Relaxed structures: Zr3TaC2N2

Biaxial strain was applied to Zr3TaC2N2 in the (0001) plane. Positive strain is tensile. Indices refer to the conventional cell of the ordered crystal (R-3m). The atoms and the rest of the lattice relaxed, so that the only stress is the imposed one.

Zr3TaC2N2 (R-3m), relaxed in SCAN+rVV10 (VASP):
{"group": "R-3m", "cell": {"a": 3.233, "c": 31.662}, "sites": [["C", "6c", 0, 0, 0.1273], ["N", "6c", 0, 0, 0.3747], ["Ta", "3b", 0, 0, 0.5], ["Zr", "3a", 0, 0, 0], ["Zr", "6c", 0, 0, 0.2482]]}

Zr3TaC2N2 (R-3m), relaxed in r2SCAN+D3(BJ)-ATM (our DFT code):
{"group": "R-3m", "cell": {"a": 3.234, "c": 31.689}, "sites": [["C", "6c", 0, 0, 0.1271], ["N", "6c", 0, 0, 0.3746], ["Ta", "3b", 0, 0, 0.5], ["Zr", "3a", 0, 0, 0], ["Zr", "6c", 0, 0, 0.2483]]}

Zr3TaC2N2 (R-3m), relaxed in HSE06 (our DFT code):
{"group": "R-3m", "cell": {"a": 3.226, "c": 31.629}, "sites": [["C", "6c", 0, 0, 0.1269], ["N", "6c", 0, 0, 0.3746], ["Ta", "3b", 0, 0, 0.5], ["Zr", "3a", 0, 0, 0], ["Zr", "6c", 0, 0, 0.2483]]}

Zr3TaC2N2 (R-3m), relaxed in rev-vdW-DF2 (CP2K):
{"group": "R-3m", "cell": {"a": 3.232, "c": 31.695}, "sites": [["C", "6c", 0, 0, 0.1273], ["N", "6c", 0, 0, 0.3748], ["Ta", "3b", 0, 0, 0.5], ["Zr", "3a", 0, 0, 0], ["Zr", "6c", 0, 0, 0.2484]]}

Zr3TaC2N2 (R-3m), -3% biaxial strain in the (0001) plane, relaxed in r2SCAN (our DFT code):
{"group": "R-3m", "cell": {"a": 3.144, "c": 32.435}, "sites": [["C", "6c", 0, 0, 0.1272], ["N", "6c", 0, 0, 0.3749], ["Ta", "3b", 0, 0, 0.5], ["Zr", "3a", 0, 0, 0], ["Zr", "6c", 0, 0, 0.2485]]}

Zr3TaC2N2 (R-3m), -3% biaxial strain in the (0001) plane, relaxed in PBEsol (our DFT code):
{"group": "R-3m", "cell": {"a": 3.121, "c": 32.258}, "sites": [["C", "6c", 0, 0, 0.1272], ["N", "6c", 0, 0, 0.375], ["Ta", "3b", 0, 0, 0.5], ["Zr", "3a", 0, 0, 0], ["Zr", "6c", 0, 0, 0.2488]]}

Zr3TaC2N2 (R-3m), -3% biaxial strain in the (0001) plane, relaxed in r2SCAN+D3(BJ)-ATM (our DFT code):
{"group": "R-3m", "cell": {"a": 3.137, "c": 32.377}, "sites": [["C", "6c", 0, 0, 0.1272], ["N", "6c", 0, 0, 0.3749], ["Ta", "3b", 0, 0, 0.5], ["Zr", "3a", 0, 0, 0], ["Zr", "6c", 0, 0, 0.2485]]}

Zr3TaC2N2 (R-3m), -3% biaxial strain in the (0001) plane, relaxed in HSE06 (our DFT code):
{"group": "R-3m", "cell": {"a": 3.129, "c": 32.309}, "sites": [["C", "6c", 0, 0, 0.127], ["N", "6c", 0, 0, 0.375], ["Ta", "3b", 0, 0, 0.5], ["Zr", "3a", 0, 0, 0], ["Zr", "6c", 0, 0, 0.2486]]}

Zr3TaC2N2 (R-3m), -1.5% biaxial strain in the (0001) plane, relaxed in r2SCAN (our DFT code):
{"group": "R-3m", "cell": {"a": 3.193, "c": 32.087}, "sites": [["C", "6c", 0, 0, 0.1272], ["N", "6c", 0, 0, 0.3747], ["Ta", "3b", 0, 0, 0.5], ["Zr", "3a", 0, 0, 0], ["Zr", "6c", 0, 0, 0.2484]]}

Zr3TaC2N2 (R-3m), -1.5% biaxial strain in the (0001) plane, relaxed in PBEsol (our DFT code):
{"group": "R-3m", "cell": {"a": 3.169, "c": 31.886}, "sites": [["C", "6c", 0, 0, 0.1271], ["N", "6c", 0, 0, 0.3749], ["Ta", "3b", 0, 0, 0.5], ["Zr", "3a", 0, 0, 0], ["Zr", "6c", 0, 0, 0.2487]]}

Zr3TaC2N2 (R-3m), -1.5% biaxial strain in the (0001) plane, relaxed in r2SCAN+D3(BJ)-ATM (our DFT code):
{"group": "R-3m", "cell": {"a": 3.186, "c": 32.027}, "sites": [["C", "6c", 0, 0, 0.1271], ["N", "6c", 0, 0, 0.3748], ["Ta", "3b", 0, 0, 0.5], ["Zr", "3a", 0, 0, 0], ["Zr", "6c", 0, 0, 0.2484]]}

Zr3TaC2N2 (R-3m), -1.5% biaxial strain in the (0001) plane, relaxed in HSE06 (our DFT code):
{"group": "R-3m", "cell": {"a": 3.177, "c": 31.977}, "sites": [["C", "6c", 0, 0, 0.127], ["N", "6c", 0, 0, 0.3748], ["Ta", "3b", 0, 0, 0.5], ["Zr", "3a", 0, 0, 0], ["Zr", "6c", 0, 0, 0.2485]]}

Zr3TaC2N2 (R-3m), +1.5% biaxial strain in the (0001) plane, relaxed in r2SCAN (our DFT code):
{"group": "R-3m", "cell": {"a": 3.29, "c": 31.434}, "sites": [["C", "6c", 0, 0, 0.127], ["N", "6c", 0, 0, 0.3744], ["Ta", "3b", 0, 0, 0.5], ["Zr", "3a", 0, 0, 0], ["Zr", "6c", 0, 0, 0.2481]]}

Zr3TaC2N2 (R-3m), +1.5% biaxial strain in the (0001) plane, relaxed in PBEsol (our DFT code):
{"group": "R-3m", "cell": {"a": 3.266, "c": 31.197}, "sites": [["C", "6c", 0, 0, 0.127], ["N", "6c", 0, 0, 0.3746], ["Ta", "3b", 0, 0, 0.5], ["Zr", "3a", 0, 0, 0], ["Zr", "6c", 0, 0, 0.2485]]}

Zr3TaC2N2 (R-3m), +1.5% biaxial strain in the (0001) plane, relaxed in r2SCAN+D3(BJ)-ATM (our DFT code):
{"group": "R-3m", "cell": {"a": 3.283, "c": 31.367}, "sites": [["C", "6c", 0, 0, 0.127], ["N", "6c", 0, 0, 0.3744], ["Ta", "3b", 0, 0, 0.5], ["Zr", "3a", 0, 0, 0], ["Zr", "6c", 0, 0, 0.2481]]}

Zr3TaC2N2 (R-3m), +1.5% biaxial strain in the (0001) plane, relaxed in HSE06 (our DFT code):
{"group": "R-3m", "cell": {"a": 3.274, "c": 31.31}, "sites": [["C", "6c", 0, 0, 0.1269], ["N", "6c", 0, 0, 0.3744], ["Ta", "3b", 0, 0, 0.5], ["Zr", "3a", 0, 0, 0], ["Zr", "6c", 0, 0, 0.2481]]}

Zr3TaC2N2 (R-3m), +3% biaxial strain in the (0001) plane, relaxed in r2SCAN (our DFT code):
{"group": "R-3m", "cell": {"a": 3.339, "c": 31.136}, "sites": [["C", "6c", 0, 0, 0.127], ["N", "6c", 0, 0, 0.3742], ["Ta", "3b", 0, 0, 0.5], ["Zr", "3a", 0, 0, 0], ["Zr", "6c", 0, 0, 0.2479]]}

Zr3TaC2N2 (R-3m), +3% biaxial strain in the (0001) plane, relaxed in PBEsol (our DFT code):
{"group": "R-3m", "cell": {"a": 3.314, "c": 30.878}, "sites": [["C", "6c", 0, 0, 0.127], ["N", "6c", 0, 0, 0.3744], ["Ta", "3b", 0, 0, 0.5], ["Zr", "3a", 0, 0, 0], ["Zr", "6c", 0, 0, 0.2483]]}

Zr3TaC2N2 (R-3m), +3% biaxial strain in the (0001) plane, relaxed in SCAN+rVV10 (VASP):
{"group": "R-3m", "cell": {"a": 3.33, "c": 31.035}, "sites": [["C", "6c", 0, 0, 0.1271], ["N", "6c", 0, 0, 0.3743], ["Ta", "3b", 0, 0, 0.5], ["Zr", "3a", 0, 0, 0], ["Zr", "6c", 0, 0, 0.2478]]}

Zr3TaC2N2 (R-3m), +3% biaxial strain in the (0001) plane, relaxed in r2SCAN+D3(BJ)-ATM (our DFT code):
{"group": "R-3m", "cell": {"a": 3.331, "c": 31.065}, "sites": [["C", "6c", 0, 0, 0.127], ["N", "6c", 0, 0, 0.3742], ["Ta", "3b", 0, 0, 0.5], ["Zr", "3a", 0, 0, 0], ["Zr", "6c", 0, 0, 0.2479]]}

Zr3TaC2N2 (R-3m), +3% biaxial strain in the (0001) plane, relaxed in HSE06 (our DFT code):
{"group": "R-3m", "cell": {"a": 3.322, "c": 31.008}, "sites": [["C", "6c", 0, 0, 0.1269], ["N", "6c", 0, 0, 0.3741], ["Ta", "3b", 0, 0, 0.5], ["Zr", "3a", 0, 0, 0], ["Zr", "6c", 0, 0, 0.2479]]}

Zr3TaC2N2 (R-3m), +3% biaxial strain in the (0001) plane, relaxed in rev-vdW-DF2 (CP2K):
{"group": "R-3m", "cell": {"a": 3.329, "c": 31.045}, "sites": [["C", "6c", 0, 0, 0.1272], ["N", "6c", 0, 0, 0.3744], ["Ta", "3b", 0, 0, 0.5], ["Zr", "3a", 0, 0, 0], ["Zr", "6c", 0, 0, 0.2481]]}

Zr3TaC2N2 (R-3m), +3% biaxial strain in the (0001) plane, other dimensions held, relaxed in r2SCAN (our DFT code):
{"group": "R-3m", "cell": {"a": 3.339, "c": 31.751}, "sites": [["C", "6c", 0, 0, 0.1271], ["N", "6c", 0, 0, 0.3742], ["Ta", "3b", 0, 0, 0.5], ["Zr", "3a", 0, 0, 0], ["Zr", "6c", 0, 0, 0.2477]]}

Zr3TaC2N2 (R-3m), +3% biaxial strain in the (0001) plane, other dimensions held, relaxed in PBEsol (our DFT code):
{"group": "R-3m", "cell": {"a": 3.314, "c": 31.536}, "sites": [["C", "6c", 0, 0, 0.1271], ["N", "6c", 0, 0, 0.3745], ["Ta", "3b", 0, 0, 0.5], ["Zr", "3a", 0, 0, 0], ["Zr", "6c", 0, 0, 0.2482]]}

Zr3TaC2N2 (R-3m), +3% biaxial strain in the (0001) plane, other dimensions held, relaxed in r2SCAN+D3(BJ)-ATM (our DFT code):
{"group": "R-3m", "cell": {"a": 3.331, "c": 31.69}, "sites": [["C", "6c", 0, 0, 0.1271], ["N", "6c", 0, 0, 0.3743], ["Ta", "3b", 0, 0, 0.5], ["Zr", "3a", 0, 0, 0], ["Zr", "6c", 0, 0, 0.2478]]}

Zr3TaC2N2 (R-3m), +3% biaxial strain in the (0001) plane, other dimensions held, relaxed in HSE06 (our DFT code):
{"group": "R-3m", "cell": {"a": 3.322, "c": 31.631}, "sites": [["C", "6c", 0, 0, 0.127], ["N", "6c", 0, 0, 0.3742], ["Ta", "3b", 0, 0, 0.5], ["Zr", "3a", 0, 0, 0], ["Zr", "6c", 0, 0, 0.2478]]}
